Relaxed structures: Fm-3m Ca(111) on Fm-3m Be2C(111)

4 cells of Ca(111) on 7 of Be2C(111), with [01-1] along [2-31]; the film is strained by +3.0% and +3.0% in the plane and −0.9% along its normal. The learned potential PET-MAD placed the film on the substrate, for up to three pairs of terminations. DFT then relaxed up to 6 Å on each side of the interface, with the rest of the substrate held and the rest of the film rigid, and the same atoms of each slab alone.

The interface (Be112C56Ca16), relaxed in r2SCAN+rVV10:
184
Lattice="-1.5291 7.9457 0 -6.1166 -5.2971 0 0 0 44.8" pbc="T T F"
Be -6.116 -1.764 7.282
Be -3.058 -1.764 7.282
Be -4.587 0.885 7.282
Be -1.529 0.885 7.282
Be -6.116 3.534 7.282
Be -3.058 3.534 7.282
Be -1.529 6.182 7.282
C -6.115 -3.531 7.754
C -4.586 -0.882 7.754
C -1.528 -0.882 7.754
C -6.115 1.767 7.754
C -3.057 1.767 7.754
C -4.586 4.415 7.754
C -1.528 4.415 7.754
Be -6.116 -5.296 8.376
Be -4.586 -2.647 8.376
Be -6.115 0.002 8.376
Be -3.057 0.001 8.376
Be -4.586 2.65 8.376
Be -1.528 2.65 8.376
Be -3.057 5.299 8.376
Be -6.115 -3.53 9.631
Be -4.586 -0.882 9.631
Be -1.528 -0.882 9.631
Be -6.115 1.767 9.631
Be -3.057 1.767 9.631
Be -4.586 4.415 9.631
Be -1.528 4.415 9.631
C -4.587 -2.648 10.267
C -6.116 0.001 10.267
C -3.058 0.001 10.267
C 0 0.001 10.267
C -4.587 2.649 10.267
C -1.529 2.649 10.267
C -3.058 5.298 10.267
Be -6.116 -1.765 10.876
Be -3.058 -1.765 10.876
Be -4.587 0.883 10.876
Be -1.529 0.883 10.876
Be -6.116 3.532 10.876
Be -3.058 3.532 10.876
Be -1.529 6.181 10.876
Be -4.587 -2.649 12.118
Be -6.117 0 12.118
Be -3.058 0 12.118
Be 0 0 12.118
Be -4.587 2.649 12.118
Be -1.529 2.649 12.118
Be -3.058 5.297 12.118
C -6.117 -1.766 12.742
C -3.058 -1.766 12.742
C -4.587 0.883 12.742
C -1.529 0.883 12.742
C -6.117 3.531 12.742
C -3.058 3.531 12.742
C -1.529 6.18 12.742
Be -6.117 -3.531 13.367
Be -4.587 -0.883 13.367
Be -1.529 -0.883 13.367
Be -6.117 1.766 13.367
Be -3.058 1.766 13.367
Be -4.587 4.414 13.367
Be -1.529 4.414 13.367
Be -6.117 -1.766 14.615
Be -3.058 -1.766 14.615
Be -4.587 0.883 14.615
Be -1.529 0.883 14.615
Be -6.117 3.531 14.615
Be -3.058 3.531 14.615
Be -1.529 6.18 14.615
C -6.117 -3.531 15.24
C -4.587 -0.883 15.24
C -1.529 -0.883 15.24
C -6.117 1.766 15.24
C -3.058 1.766 15.24
C -4.587 4.414 15.24
C -1.529 4.414 15.24
Be -4.587 -2.649 15.864
Be -6.117 0 15.864
Be -3.058 0 15.864
Be 0 0 15.864
Be -4.587 2.649 15.864
Be -1.529 2.649 15.864
Be -3.058 5.297 15.864
Be -6.117 -3.531 17.112
Be -4.587 -0.883 17.112
Be -1.529 -0.883 17.112
Be -6.117 1.766 17.112
Be -3.058 1.766 17.112
Be -4.587 4.414 17.112
Be -1.529 4.414 17.112
C -4.587 -2.649 17.737
C -6.117 0 17.737
C -3.058 0 17.737
C 0 0 17.737
C -4.587 2.649 17.737
C -1.529 2.649 17.737
C -3.058 5.297 17.737
Be -6.117 -1.766 18.361
Be -3.058 -1.766 18.361
Be -4.587 0.883 18.361
Be -1.529 0.883 18.361
Be -6.117 3.531 18.361
Be -3.058 3.531 18.361
Be -1.529 6.18 18.361
Be -4.587 -2.649 19.61
Be -6.117 0 19.61
Be -3.058 0 19.61
Be 0 0 19.61
Be -4.587 2.649 19.61
Be -1.529 2.649 19.61
Be -3.058 5.297 19.61
C -6.117 -1.766 20.234
C -3.058 -1.766 20.234
C -4.587 0.883 20.234
C -1.529 0.883 20.234
C -6.117 3.531 20.234
C -3.058 3.531 20.234
C -1.529 6.18 20.234
Be -6.117 -3.531 20.858
Be -4.587 -0.883 20.858
Be -1.529 -0.883 20.858
Be -6.117 1.766 20.858
Be -3.058 1.766 20.858
Be -4.587 4.414 20.858
Be -1.529 4.414 20.858
Be -6.116 -1.766 22.107
Be -3.057 -1.769 22.106
Be -4.583 0.876 22.104
Be -1.534 0.883 22.107
Be -6.124 3.532 22.104
Be -3.054 3.539 22.104
Be -1.526 6.184 22.107
C -6.124 -3.526 22.738
C -4.588 -0.892 22.738
C -1.529 -0.883 22.732
C -6.121 1.766 22.722
C -3.056 1.76 22.722
C -4.584 4.418 22.722
C -1.521 4.419 22.738
Be -4.597 -2.66 23.344
Be -6.101 -0.003 23.342
Be -0.018 0.011 23.35
Be -4.586 2.649 23.311
Be -1.535 2.662 23.343
Be -3.06 -0.022 23.35
Be -3.039 5.308 23.35
Be -6.13 1.748 24.594
Be -3.031 1.759 24.597
Be -4.594 4.438 24.594
Be -6.143 -3.482 24.665
Be -4.622 -0.929 24.666
Be -1.53 -0.879 24.67
Be -1.472 4.408 24.665
C -4.586 2.649 25.181
C -4.585 -2.689 25.267
C -6.083 0.021 25.272
C -3.06 -0.008 25.262
C -0.004 0.003 25.262
C -1.564 2.666 25.269
C -3.051 5.302 25.263
Be -4.558 0.908 25.619
Be -6.109 3.494 25.61
Be -3.092 3.545 25.617
Be -3.09 -1.794 25.796
Be -1.539 0.922 25.815
Be -1.488 6.17 25.792
Be -6.121 -1.771 26.021
Ca -4.703 -3.431 28.298
Ca -1.516 -0.905 28.316
Ca -5.416 0.267 28.301
Ca -2.137 3.057 28.302
Ca -6.126 -1.782 31.408
Ca -3.046 0.871 31.356
Ca -6.882 2.191 31.354
Ca -3.835 4.844 31.352
Ca -3.822 -1.324 34.487
Ca -0.764 1.325 34.487
Ca -4.587 2.649 34.487
Ca -1.528 5.297 34.487
Ca -4.592 -3.529 37.592
Ca -1.534 -0.881 37.592
Ca -5.357 0.444 37.592
Ca -2.298 3.092 37.592

The strained slab of Fm-3m Ca(111) alone (Ca16), relaxed in r2SCAN+rVV10:
16
Lattice="-1.5291 7.9457 0 -6.1166 -5.2971 0 0 0 22.4" pbc="T T F"
Ca -4.587 -3.535 6.523
Ca -1.53 -0.884 6.523
Ca -5.354 0.437 6.524
Ca -2.295 3.088 6.524
Ca -6.115 -1.777 9.61
Ca -3.058 0.875 9.609
Ca -6.879 2.198 9.61
Ca -3.82 4.849 9.609
Ca -3.818 -1.337 12.772
Ca -0.76 1.312 12.772
Ca -4.582 2.636 12.772
Ca -1.524 5.284 12.772
Ca -4.588 -3.542 15.877
Ca -1.53 -0.894 15.877
Ca -5.353 0.431 15.877
Ca -2.294 3.079 15.877
